Relaxed surfaces of Hf3Te3Y2Ba (I4/mmm)

Miller indices refer to the conventional cell with roughly a = 4.4 Å, c = 52.3 Å. A slab's termination, or an adsorbate's site, needn't be the most stable one. Unless it was free, the lattice is the bulk crystal's, which may come from another functional.

A (001) slab (2 Ba, 6 Hf, 6 Te and 4 Y atoms), relaxed in r2SCAN:
18
Lattice="4.4871 0 0 0 4.4871 0 0 0 38.5699" pbc="T T F"
Ba 0 0 7.893
Te 2.244 2.244 8.49
Te 0 0 11.308
Y 2.244 2.244 11.721
Y 0 0 14.333
Te 2.244 2.244 14.846
Hf 2.244 0 17.108
Hf 0 2.244 17.108
Hf 0 0 19.285
Hf 2.244 2.244 19.285
Hf 2.244 0 21.462
Hf 0 2.244 21.462
Te 2.244 2.244 23.724
Y 0 0 24.237
Y 2.244 2.244 26.849
Te 0 0 27.262
Te 2.244 2.244 30.08
Ba 0 0 30.677
